Relaxed surfaces of TlRh2O4 (Pmmn)

Miller indices refer to the conventional cell with roughly a = 6.2 Å, b = 12.6 Å, c = 5.3 Å. A slab's termination, or an adsorbate's site, needn't be the most stable one. Unless it was free, the lattice is the bulk crystal's, which may come from another functional.

A (010) slab with O added as an adsorbate (O17Rh8Tl4), relaxed in RPBE with the first 19 atoms held:
29
Lattice="5.4151 0 0 0 6.2605 0 0 0 27.7194" pbc="T T F"
Tl 3.626 4.695 6.346
O 4.506 3.136 8.282
O 1.83 4.695 8.265
O 4.506 6.254 8.282
O 1.795 1.565 8.383
Rh 2.708 0 9.28
Rh 5.408 1.565 9.304
Rh 2.708 3.13 9.28
Rh 0.007 4.695 9.256
O 3.618 4.695 10.237
O 3.595 1.565 10.262
O 0.902 3.134 10.263
O 0.902 6.257 10.263
Tl 2.082 1.565 12.61
Tl 5.138 4.695 12.61
O 3.595 1.565 14.957
O 0.902 3.134 14.957
O 3.618 4.695 14.983
O 0.902 6.257 14.957
Rh 5.389 1.565 15.918
Rh 2.715 3.14 15.954
Rh 0.005 4.695 15.983
Rh 2.715 6.251 15.954
O 1.828 4.695 16.841
O 4.507 0.013 16.932
O 4.507 3.118 16.932
O 1.78 1.565 16.973
O 1.795 1.565 18.391
Tl 4.434 1.565 19.229
